Relaxed crystal structures

BaCa(O2)2 (P-1), relaxed in PBE0:
{"group": "P-1", "cell": {"a": 3.962, "b": 4.143, "c": 5.616, "alpha": 88.36, "beta": 87.17, "gamma": 80.17}, "sites": [["Ba", "1a", 0, 0, 0], ["Ca", "1h", 0.5, 0.5, 0.5], ["O", "2i", 0.0568, 0.1593, 0.4953], ["O", "2i", 0.4237, 0.4301, 0.9037]]}

CsReO4 (I41/a), relaxed in PBE0:
{"group": "I4_1/a", "origin": 2, "cell": {"a": 6.185, "c": 14.001}, "sites": [["Re", "4a", 0, 0.25, 0.125], ["Cs", "4b", 0, 0.25, 0.625], ["O", "16f", 0.0987, 0.0445, 0.1954]]}

CsReO4 (Pnma), relaxed in PBE0:
{"group": "Pnma", "cell": {"a": 9.873, "b": 6.694, "c": 8.338}, "sites": [["Cs", "4c", 0.1761, 0.25, 0.1598], ["Re", "4c", 0.0662, 0.25, 0.6801], ["O", "4c", 0.9127, 0.25, 0.583], ["O", "4c", 0.1954, 0.25, 0.5424], ["O", "8d", 0.0787, 0.0403, 0.7988]]}

CsReO4 (Cmc21), relaxed in PBE0:
{"group": "Cmc2_1", "cell": {"a": 13.304, "b": 16.638, "c": 9.946}, "sites": [["Cs", "4a", 0, 0.2011, 0], ["Cs", "4a", 0, 0.2911, 0.4907], ["Cs", "8b", 0.2484, 0.4535, 0.8537], ["Re", "4a", 0, 0.0432, 0.5952], ["Re", "4a", 0, 0.4692, 0.124], ["Re", "8b", 0.2377, 0.2166, 0.733], ["O", "4a", 0, 0.0941, 0.445], ["O", "4a", 0, 0.1108, 0.726], ["O", "4a", 0, 0.3883, 0.0171], ["O", "4a", 0, 0.4362, 0.2878], ["O", "8b", 0.1054, 0.0167, 0.1028], ["O", "8b", 0.106, 0.4737, 0.5966], ["O", "8b", 0.143, 0.2846, 0.7634], ["O", "8b", 0.1482, 0.2348, 0.2414], ["O", "8b", 0.2217, 0.1766, 0.575], ["O", "8b", 0.2343, 0.142, 0.8521]]}

CsReO4 (P21/c), relaxed in PBE0:
{"group": "P2_1/n", "cell": {"a": 8.355, "b": 8.602, "c": 8.174, "beta": 103.82}, "sites": [["Cs", "4e", 0.2818, 0.1598, 0.1043], ["Re", "4e", 0.3127, 0.1708, 0.612], ["O", "4e", 0.2587, 0.0181, 0.4742], ["O", "4e", 0.3732, 0.3241, 0.5051], ["O", "4e", 0.4742, 0.1186, 0.7761], ["O", "4e", 0.1495, 0.2239, 0.6938]]}

CsReO4 (F-43m), relaxed in PBE0:
{"group": "F-43m", "cell": {"a": 8.525}, "sites": [["Re", "4a", 0, 0, 0], ["Cs", "4b", 0.5, 0.5, 0.5], ["O", "16e", 0.1164, 0.1164, 0.1164]]}

RbReO4 (F-43m), relaxed in PBE0:
{"group": "F-43m", "cell": {"a": 8.391}, "sites": [["Re", "4a", 0, 0, 0], ["Rb", "4b", 0.5, 0.5, 0.5], ["O", "16e", 0.1183, 0.1183, 0.1183]]}

CsReO4 (P213), relaxed in PBE0:
{"group": "P2_13", "cell": {"a": 8.373}, "sites": [["Re", "4a", 0.1746, 0.1746, 0.1746], ["Cs", "4a", 0.8594, 0.8594, 0.8594], ["O", "4a", 0.2939, 0.2939, 0.2939], ["O", "12b", 0.9959, 0.1409, 0.2691]]}

CsReO4 (R3), relaxed in PBE0:
{"group": "R3", "cell": {"a": 11.749, "c": 14.418}, "sites": [["Cs", "3a", 0, 0, 0], ["Cs", "9b", 0.0145, 0.2586, 0.4888], ["Re", "3a", 0, 0, 0.6951], ["Re", "9b", 0.1223, 0.7224, 0.9142], ["O", "3a", 0, 0, 0.5753], ["O", "9b", 0.0004, 0.1379, 0.7349], ["O", "9b", 0.0301, 0.7052, 0.5472], ["O", "9b", 0.0263, 0.4947, 0.6435], ["O", "9b", 0.059, 0.8604, 0.3136], ["O", "9b", 0.2066, 0.1134, 0.1508]]}
